Relaxed structures from a DFT study of atomic I adsorbed on Ni-terminated δ-Ni2Si(100) (axes b < a < c)

They can include metastable forms and reference structures, such as a clean host or a free molecule. Learned potentials proposed many of the starting structures, and made any amorphous part.

A slab (INi48Si24), relaxed in rev-vdW-DF2 with the first 32 atoms held:
73
Lattice="10.2355 0 0 -0.551 10.2207 0 0 0 22.5" pbc="T T F"
Ni 0.311 1.679 6
Ni 7.85 4.234 6
Ni 5.154 6.789 6
Ni 2.457 9.344 6
Ni 4.737 0.949 6.646
Ni 2.041 3.504 6.646
Ni 9.58 6.059 6.646
Ni 6.883 8.614 6.646
Si 9.008 0.055 6.872
Si 6.311 2.61 6.872
Si 3.615 5.165 6.872
Si 0.918 7.72 6.872
Si 2.542 1.332 7.232
Si -0.155 3.887 7.232
Si 7.384 6.443 7.232
Si 4.687 8.998 7.232
Ni 8.507 2.226 7.459
Ni 5.81 4.782 7.459
Ni 3.114 7.337 7.459
Ni 0.417 9.892 7.459
Ni 6.777 0.401 8.104
Ni 4.081 2.956 8.104
Ni 1.384 5.511 8.104
Ni 8.923 8.067 8.104
Ni 0.762 2.154 8.508
Ni 8.3 4.709 8.508
Ni 5.604 7.264 8.508
Ni 2.907 9.819 8.508
Ni 9.268 0.329 9.154
Ni 6.571 2.884 9.154
Ni 3.874 5.439 9.154
Ni 1.178 7.994 9.154
Si 7.135 8.88 9.253
Si 4.99 1.23 9.357
Si 2.301 3.779 9.351
Si 9.846 6.326 9.357
Si 8.731 2.47 9.777
Si 6.032 5.016 9.795
Si 3.335 7.571 9.795
Si 0.648 10.129 9.777
Ni 2.775 1.579 9.937
Ni 0.079 4.133 9.937
Ni 7.62 6.685 9.9
Ni 4.917 9.246 9.901
Ni 4.5 3.391 10.544
Ni 1.795 5.953 10.543
Ni 7.158 0.867 10.561
Ni 9.367 8.471 10.561
Ni 7.9 4.284 11.031
Ni 2.505 9.397 11.031
Ni 0.359 1.729 11.05
Ni 5.175 6.811 11.087
Ni 6.86 8.59 11.441
Ni 4.738 0.905 11.605
Ni 2.033 3.495 11.583
Ni 9.536 6.057 11.605
Si 8.99 0.036 11.941
Ni 8.478 2.225 12.21
Ni 5.798 4.715 12.228
Si 7.348 6.415 12.211
Ni 3.047 7.321 12.228
Si 4.661 8.96 12.212
Ni 0.417 9.863 12.21
Si 2.54 1.326 12.267
Si 6.237 2.485 12.322
Si -0.161 3.885 12.267
Si 3.562 5.109 12.292
Si 0.797 7.639 12.322
Ni 4.046 2.921 12.914
Ni 1.351 5.474 12.914
Ni 6.83 0.247 12.957
Ni 8.766 8.111 12.957
I 7.375 9.134 14.851

A slab (INi48Si24), relaxed in rev-vdW-DF2 with the first 32 atoms held:
73
Lattice="10.2355 0 0 -0.551 10.2207 0 0 0 22.5" pbc="T T F"
Ni 0.311 1.679 6
Ni 7.85 4.234 6
Ni 5.154 6.789 6
Ni 2.457 9.344 6
Ni 4.737 0.949 6.646
Ni 2.041 3.504 6.646
Ni 9.58 6.059 6.646
Ni 6.883 8.614 6.646
Si 9.008 0.055 6.872
Si 6.311 2.61 6.872
Si 3.615 5.165 6.872
Si 0.918 7.72 6.872
Si 2.542 1.332 7.232
Si -0.155 3.887 7.232
Si 7.384 6.443 7.232
Si 4.687 8.998 7.232
Ni 8.507 2.226 7.459
Ni 5.81 4.782 7.459
Ni 3.114 7.337 7.459
Ni 0.417 9.892 7.459
Ni 6.777 0.401 8.104
Ni 4.081 2.956 8.104
Ni 1.384 5.511 8.104
Ni 8.923 8.067 8.104
Ni 0.762 2.154 8.508
Ni 8.3 4.709 8.508
Ni 5.604 7.264 8.508
Ni 2.907 9.819 8.508
Ni 9.268 0.329 9.154
Ni 6.571 2.884 9.154
Ni 3.874 5.439 9.154
Ni 1.178 7.994 9.154
Si 2.302 3.773 9.326
Si 9.834 6.334 9.326
Si 5.001 1.217 9.353
Si 7.137 8.892 9.353
Si 3.354 7.591 9.749
Si 8.739 2.471 9.789
Si 6.041 5.028 9.786
Si 0.65 10.136 9.786
Ni 2.779 1.575 9.929
Ni 0.091 4.147 9.916
Ni 7.614 6.692 9.929
Ni 4.923 9.246 9.943
Ni 7.199 0.846 10.54
Ni 4.519 3.372 10.528
Ni 9.315 8.527 10.528
Ni 1.852 6.006 10.591
Ni 0.353 1.729 11.042
Ni 7.899 4.279 11.042
Ni 5.111 6.827 11.063
Ni 2.497 9.304 11.063
Ni 4.696 0.912 11.586
Ni 2.005 3.497 11.555
Ni 9.575 6.023 11.555
Ni 6.849 8.571 11.586
Si 3.557 5.107 12.111
Si 0.864 7.659 12.112
Ni 8.482 2.201 12.213
Ni 5.793 4.75 12.196
Ni 0.386 9.873 12.196
Si 2.516 1.321 12.26
Si 6.238 2.528 12.276
Si -0.162 3.88 12.259
Si 7.375 6.417 12.26
Si 4.667 8.976 12.28
Si 8.379 10.197 12.276
Ni 3.101 7.324 12.529
Ni 6.74 0.362 12.897
Ni 4.029 2.941 12.872
Ni 8.91 8.014 12.872
Ni 1.357 5.483 12.995
I 2.484 6.668 14.952

A slab (INi48Si24), relaxed in rev-vdW-DF2 with the first 32 atoms held:
73
Lattice="10.2355 0 0 -0.551 10.2207 0 0 0 22.5" pbc="T T F"
Ni 0.311 1.679 6
Ni 7.85 4.234 6
Ni 5.154 6.789 6
Ni 2.457 9.344 6
Ni 4.737 0.949 6.646
Ni 2.041 3.504 6.646
Ni 9.58 6.059 6.646
Ni 6.883 8.614 6.646
Si 9.008 0.055 6.872
Si 6.311 2.61 6.872
Si 3.615 5.165 6.872
Si 0.918 7.72 6.872
Si 2.542 1.332 7.232
Si -0.155 3.887 7.232
Si 7.384 6.443 7.232
Si 4.687 8.998 7.232
Ni 8.507 2.226 7.459
Ni 5.81 4.782 7.459
Ni 3.114 7.337 7.459
Ni 0.417 9.892 7.459
Ni 6.777 0.401 8.104
Ni 4.081 2.956 8.104
Ni 1.384 5.511 8.104
Ni 8.923 8.067 8.104
Ni 0.762 2.154 8.508
Ni 8.3 4.709 8.508
Ni 5.604 7.264 8.508
Ni 2.907 9.819 8.508
Ni 9.268 0.329 9.154
Ni 6.571 2.884 9.154
Ni 3.874 5.439 9.154
Ni 1.178 7.994 9.154
Si 4.994 1.226 9.345
Si 2.304 3.775 9.345
Si 9.84 6.33 9.32
Si 7.14 8.889 9.32
Si 8.727 2.468 9.791
Si 6.031 5.015 9.789
Si 3.343 7.569 9.791
Si 0.639 10.126 9.79
Ni 2.77 1.573 9.926
Ni 0.082 4.129 9.91
Ni 7.621 6.692 9.905
Ni 4.916 9.247 9.91
Ni 7.19 0.835 10.539
Ni 4.491 3.389 10.538
Ni 1.795 5.947 10.539
Ni 9.331 8.497 10.574
Ni 0.337 1.719 11.045
Ni 2.495 9.372 11.045
Ni 7.886 4.29 11.059
Ni 5.207 6.828 11.059
Ni 9.551 6.049 11.543
Ni 6.875 8.585 11.544
Ni 4.71 0.917 11.575
Ni 2.01 3.475 11.575
Ni 8.467 2.203 12.216
Si -0.183 3.879 12.234
Ni 5.767 4.736 12.215
Si 7.346 6.403 12.238
Ni 3.093 7.296 12.216
Si 0.859 7.654 12.226
Si 4.681 8.969 12.234
Ni 0.393 9.867 12.212
Si 8.394 10.213 12.227
Si 2.521 1.31 12.254
Si 6.23 2.526 12.287
Si 3.535 5.079 12.287
Ni 6.745 0.349 12.891
Ni 4.032 2.905 12.904
Ni 1.334 5.477 12.891
Ni 8.89 8.032 12.956
I 7.807 6.888 14.934
